Relaxed structures: P-3m1 MgCl2(0001) on 4H SiC(0001)A

3 cells of MgCl2(0001) on 4 of SiC(0001)A, with [01-10] along [11-20]; the film is strained by −1.8% and −1.8% in the plane and +2.6% along its normal. The learned potential PET-MAD placed the film on the substrate, for up to three pairs of terminations. DFT then relaxed up to 6 Å on each side of the interface, with the rest of the substrate held and the rest of the film rigid, and the same atoms of each slab alone.

The interface (40 C, 24 Cl, 12 Mg and 40 Si atoms), relaxed in r2SCAN+rVV10:
116
Lattice="6.1479 0 0 -3.074 5.3243 0 0 0 60.48" pbc="T T F"
Si 3.072 1.773 6.519
C 1.629 0.942 7.447
C 4.512 0.941 7.445
C 3.071 3.441 7.442
C -0.004 3.549 7.581
Si 3.071 5.324 7.791
Si -1.455 2.71 8.139
Si 1.448 2.712 8.138
Si -0.003 5.225 8.14
C 3.073 5.324 9.846
C 3.073 0.009 10.018
C 1.545 2.656 10.017
C 4.6 2.656 10.017
Si -0.001 1.761 10.584
Si 3.073 1.773 10.617
Si -1.55 4.443 10.584
Si 1.548 4.443 10.584
C 0 1.775 12.487
C 3.074 1.775 12.487
C -1.537 4.437 12.487
C 1.537 4.437 12.487
Si 0 0 13.11
Si 3.074 0 13.11
Si -1.537 2.662 13.11
Si 1.537 2.662 13.11
C 0 0 14.995
C 3.074 0 14.995
C -1.537 2.662 14.995
C 1.537 2.662 14.995
Si 1.537 0.887 15.626
Si 4.611 0.887 15.626
Si 0 3.549 15.626
Si 3.074 3.549 15.626
C 1.537 0.887 17.518
C 4.611 0.887 17.518
C 0 3.549 17.518
C 3.074 3.549 17.518
Si 0 0 18.141
Si 3.074 0 18.141
Si -1.537 2.662 18.141
Si 1.537 2.662 18.141
C 0 0 20.027
C 3.074 0 20.027
C -1.537 2.662 20.027
C 1.537 2.662 20.027
Si 0 1.775 20.657
Si 3.074 1.775 20.657
Si -1.537 4.437 20.657
Si 1.537 4.437 20.657
C 0 1.775 22.549
C 3.074 1.775 22.549
C -1.537 4.437 22.549
C 1.537 4.437 22.549
Si 0 0 23.173
Si 3.074 0 23.173
Si -1.537 2.662 23.173
Si 1.537 2.662 23.173
C 0 0 25.058
C 3.074 0 25.058
C -1.537 2.662 25.058
C 1.537 2.662 25.058
Si 1.538 0.888 25.699
Si 4.611 0.882 25.681
Si 0.005 3.552 25.682
Si 3.069 3.553 25.681
C 1.539 0.89 27.568
C 4.612 0.888 27.582
C 0.003 3.554 27.585
C 3.071 3.554 27.582
Si -1.537 2.666 28.132
Si 1.538 2.682 28.241
Si 0.017 5.319 28.241
Si 3.062 5.32 28.238
C 0.007 0.009 30.12
C 3.074 0.009 30.123
C -1.537 2.669 30.097
C 1.539 2.667 30.128
Si 0.048 1.754 30.374
Si 3.026 1.753 30.379
Si -1.534 4.499 30.374
Cl -0.195 3.411 33.547
Cl 2.883 1.645 33.552
Cl 2.888 5.187 33.568
Mg 0.84 5.184 34.935
Mg 0.823 1.639 34.955
Mg 3.913 3.425 34.956
Cl 4.925 1.642 36.342
Cl 1.856 3.413 36.339
Cl -1.203 5.197 36.341
Cl 2.891 1.652 39.436
Cl -0.183 3.427 39.436
Cl 2.891 5.202 39.436
Mg 0.842 1.653 40.831
Mg 3.916 3.428 40.831
Mg 0.842 5.202 40.831
Cl 4.94 1.652 42.225
Cl 1.866 3.427 42.225
Cl -1.208 5.202 42.225
Cl 2.891 1.652 45.436
Cl -0.183 3.427 45.436
Cl 2.891 5.202 45.436
Mg 0.842 1.653 46.83
Mg 3.916 3.428 46.83
Mg 0.842 5.202 46.83
Cl 4.94 1.652 48.225
Cl 1.866 3.427 48.225
Cl -1.208 5.202 48.225
Cl 2.894 1.653 51.336
Cl -0.18 3.427 51.336
Cl 2.894 5.202 51.336
Mg 0.844 1.654 52.722
Mg 3.918 3.429 52.722
Mg 0.844 5.204 52.722
Cl 4.945 1.654 54.122
Cl 1.871 3.429 54.122
Cl -1.203 5.203 54.122

The strained slab of P-3m1 MgCl2(0001) alone (24 Cl and 12 Mg atoms), relaxed in r2SCAN+rVV10:
36
Lattice="6.1479 0 0 -3.074 5.3243 0 0 0 33.6" pbc="T T F"
Cl 2.899 1.661 6.516
Cl -0.175 3.436 6.518
Cl 2.898 5.21 6.517
Mg 0.848 1.663 7.915
Mg 3.922 3.438 7.915
Mg 0.849 5.213 7.915
Cl 4.949 1.663 9.303
Cl 1.873 3.438 9.303
Cl -1.2 5.211 9.304
Cl 2.903 1.663 12.398
Cl -0.171 3.438 12.398
Cl 2.903 5.213 12.398
Mg 0.854 1.664 13.792
Mg 3.928 3.439 13.792
Mg 0.854 5.214 13.792
Cl 4.952 1.664 15.187
Cl 1.878 3.438 15.187
Cl -1.196 5.213 15.187
Cl 2.903 1.663 18.397
Cl -0.171 3.438 18.397
Cl 2.903 5.213 18.397
Mg 0.854 1.664 19.792
Mg 3.928 3.439 19.792
Mg 0.854 5.214 19.792
Cl 4.952 1.664 21.186
Cl 1.878 3.438 21.186
Cl -1.196 5.213 21.186
Cl 2.907 1.664 24.297
Cl -0.167 3.439 24.297
Cl 2.907 5.214 24.297
Mg 0.857 1.665 25.684
Mg 3.93 3.44 25.684
Mg 0.857 5.215 25.684
Cl 4.957 1.665 27.084
Cl 1.883 3.44 27.084
Cl -1.191 5.215 27.084

The interface (40 C, 24 Cl, 12 Mg and 40 Si atoms), relaxed in r2SCAN+rVV10:
116
Lattice="6.1479 0 0 -3.074 5.3243 0 0 0 60.48" pbc="T T F"
C 1.532 0.915 6.549
C 0.015 3.538 6.56
C 3.045 3.537 6.554
Si 1.531 2.664 6.98
Si -1.545 2.845 7.055
Si -2.903 5.225 7.064
Si -0.171 5.233 7.057
C 3.09 0.01 8.964
C 6.129 0.01 8.966
C 4.609 2.639 8.965
C 1.536 2.662 8.971
Si 0.011 1.781 9.572
Si 3.061 1.78 9.572
Si -1.537 4.435 9.574
Si 1.536 4.423 9.571
C 0 1.775 11.468
C 3.074 1.775 11.468
C -1.537 4.437 11.468
C 1.537 4.437 11.468
Si 0 0 12.091
Si 3.074 0 12.091
Si -1.537 2.662 12.091
Si 1.537 2.662 12.091
C 0 0 13.976
C 3.074 0 13.976
C -1.537 2.662 13.976
C 1.537 2.662 13.976
Si 1.537 0.887 14.607
Si 4.611 0.887 14.607
Si 0 3.549 14.607
Si 3.074 3.549 14.607
C 1.537 0.887 16.499
C 4.611 0.887 16.499
C 0 3.549 16.499
C 3.074 3.549 16.499
Si 0 0 17.122
Si 3.074 0 17.122
Si -1.537 2.662 17.122
Si 1.537 2.662 17.122
C 0 0 19.008
C 3.074 0 19.008
C -1.537 2.662 19.008
C 1.537 2.662 19.008
Si 0 1.775 19.638
Si 3.074 1.775 19.638
Si -1.537 4.437 19.638
Si 1.537 4.437 19.638
C 0 1.775 21.53
C 3.074 1.775 21.53
C -1.537 4.437 21.53
C 1.537 4.437 21.53
Si 0 0 22.154
Si 3.074 0 22.154
Si -1.537 2.662 22.154
Si 1.537 2.662 22.154
C 0 0 24.039
C 3.074 0 24.039
C -1.537 2.662 24.039
C 1.537 2.662 24.039
Si 1.537 0.887 24.67
Si 4.611 0.887 24.67
Si 0 3.549 24.67
Si 3.074 3.549 24.67
C 1.552 0.897 26.561
C 4.593 0.896 26.561
C -0.002 3.549 26.587
C 3.072 3.53 26.561
Si 6.146 0 27.049
Si 3.072 0.001 27.23
Si 1.537 2.661 27.23
Si 4.607 2.66 27.23
C 3.071 5.323 28.832
C 3.07 0.018 29.179
C 1.552 2.651 29.18
C 4.591 2.65 29.18
Si -0.002 1.725 29.639
Si -1.583 4.459 29.638
Si 1.576 4.46 29.639
Si 3.071 1.772 30.053
C 3.071 5.323 30.496
Cl 5.038 1.673 33.366
Cl 1.926 3.441 33.356
Cl -1.117 5.189 33.358
Mg 2.973 1.659 34.725
Mg 2.972 5.209 34.746
Mg -0.101 3.433 34.786
Cl 0.935 1.649 36.148
Cl 3.982 3.43 36.146
Cl 0.925 5.221 36.148
Cl 2.958 1.646 39.269
Cl -0.116 3.421 39.269
Cl 2.958 5.196 39.269
Mg 0.909 1.647 40.663
Mg 3.983 3.422 40.663
Mg 0.909 5.197 40.663
Cl 5.007 1.647 42.058
Cl 1.933 3.421 42.058
Cl -1.141 5.196 42.058
Cl 2.958 1.646 45.269
Cl -0.116 3.421 45.269
Cl 2.958 5.196 45.269
Mg 0.909 1.647 46.663
Mg 3.983 3.422 46.663
Mg 0.909 5.197 46.663
Cl 5.007 1.647 48.058
Cl 1.933 3.421 48.058
Cl -1.141 5.196 48.058
Cl 2.962 1.647 51.169
Cl -0.112 3.422 51.169
Cl 2.962 5.197 51.169
Mg 0.911 1.648 52.555
Mg 3.986 3.423 52.555
Mg 0.912 5.198 52.555
Cl 5.012 1.648 53.955
Cl 1.938 3.423 53.955
Cl -1.136 5.198 53.955

The interface (40 C, 24 Cl, 12 Mg and 40 Si atoms), relaxed in r2SCAN+rVV10:
116
Lattice="6.1479 0 0 -3.074 5.3243 0 0 0 60.48" pbc="T T F"
C 0.018 0.01 6.517
C 3.049 0.013 6.522
C 1.536 2.64 6.525
Si 4.608 0.702 7.026
Si 1.532 0.888 6.954
Si 0.149 3.639 7.023
Si 2.921 3.638 7.022
C 1.536 0.887 8.941
C 4.61 0.903 8.935
C -0.016 3.542 8.935
C 3.088 3.54 8.935
Si 0.014 0.008 9.519
Si 3.058 0.009 9.521
Si 1.536 2.645 9.52
Si 4.611 2.661 9.529
C 0 0 11.419
C 3.074 0 11.419
C -1.537 2.662 11.419
C 1.537 2.662 11.419
Si 0 1.775 12.05
Si 3.074 1.775 12.05
Si -1.537 4.437 12.05
Si 1.537 4.437 12.05
C 0 1.775 13.942
C 3.074 1.775 13.942
C -1.537 4.437 13.942
C 1.537 4.437 13.942
Si 0 0 14.565
Si 3.074 0 14.565
Si -1.537 2.662 14.565
Si 1.537 2.662 14.565
C 0 0 16.451
C 3.074 0 16.451
C -1.537 2.662 16.451
C 1.537 2.662 16.451
Si 1.537 0.887 17.081
Si 4.611 0.887 17.081
Si 0 3.549 17.081
Si 3.074 3.549 17.081
C 1.537 0.887 18.973
C 4.611 0.887 18.973
C 0 3.549 18.973
C 3.074 3.549 18.973
Si 0 0 19.596
Si 3.074 0 19.596
Si -1.537 2.662 19.596
Si 1.537 2.662 19.596
C 0 0 21.482
C 3.074 0 21.482
C -1.537 2.662 21.482
C 1.537 2.662 21.482
Si 0 1.775 22.113
Si 3.074 1.775 22.113
Si -1.537 4.437 22.113
Si 1.537 4.437 22.113
C 0 1.775 24.005
C 3.074 1.775 24.005
C -1.537 4.437 24.005
C 1.537 4.437 24.005
Si 0 0 24.628
Si 3.074 0 24.628
Si -1.537 2.662 24.628
Si 1.537 2.662 24.628
C -0.001 0.017 26.513
C -1.525 2.655 26.514
C 1.523 2.656 26.513
C 3.073 0.002 26.559
Si 3.073 3.552 27.015
Si 1.538 0.888 27.19
Si 4.608 0.887 27.191
Si -0.002 3.554 27.19
C 3.07 3.556 28.809
C 1.546 0.886 29.158
C 4.595 0.884 29.161
C -0.004 3.569 29.16
Si 1.582 2.696 29.62
Si 4.559 2.694 29.621
Si 3.072 5.275 29.621
Si 3.069 0.006 30.025
C 3.071 3.554 30.49
Cl 4.961 0.367 33.377
Cl 1.848 2.129 33.382
Cl -1.206 3.885 33.397
Mg 2.893 0.352 34.752
Mg -0.183 2.127 34.81
Mg 2.893 3.904 34.776
Cl 0.851 0.348 36.175
Cl 3.902 2.121 36.173
Cl 0.847 3.916 36.171
Cl 2.878 0.374 39.296
Cl -0.196 2.148 39.296
Cl 2.878 3.923 39.296
Mg 0.829 0.374 40.69
Mg 3.903 2.149 40.69
Mg 0.829 3.924 40.69
Cl 4.927 0.374 42.085
Cl 1.853 2.149 42.085
Cl -1.221 3.923 42.085
Cl 2.878 0.374 45.295
Cl -0.196 2.148 45.295
Cl 2.878 3.923 45.295
Mg 0.829 0.374 46.69
Mg 3.903 2.149 46.69
Mg 0.829 3.924 46.69
Cl 4.927 0.374 48.084
Cl 1.853 2.149 48.084
Cl -1.221 3.923 48.084
Cl 2.882 0.374 51.195
Cl -0.192 2.149 51.195
Cl 2.882 3.924 51.195
Mg 0.832 0.376 52.582
Mg 3.906 2.15 52.582
Mg 0.832 3.925 52.582
Cl 4.932 0.376 53.981
Cl 1.858 2.15 53.981
Cl -1.216 3.925 53.981
